Relaxed crystal structures

TiSi2O6 (C2/c), relaxed in r2SCAN+rVV10:
{"group": "C2/c", "cell": {"a": 14.351, "b": 4.751, "c": 9.117, "beta": 129.86}, "sites": [["Ti", "4e", 0, 0.0366, 0.25], ["Si", "8f", 0.1695, 0.2972, 0.1543], ["O", "8f", 0.069, 0.2531, 0.1802], ["O", "8f", 0.1148, 0.189, 0.9444], ["O", "8f", 0.2066, 0.3737, 0.6805]]}
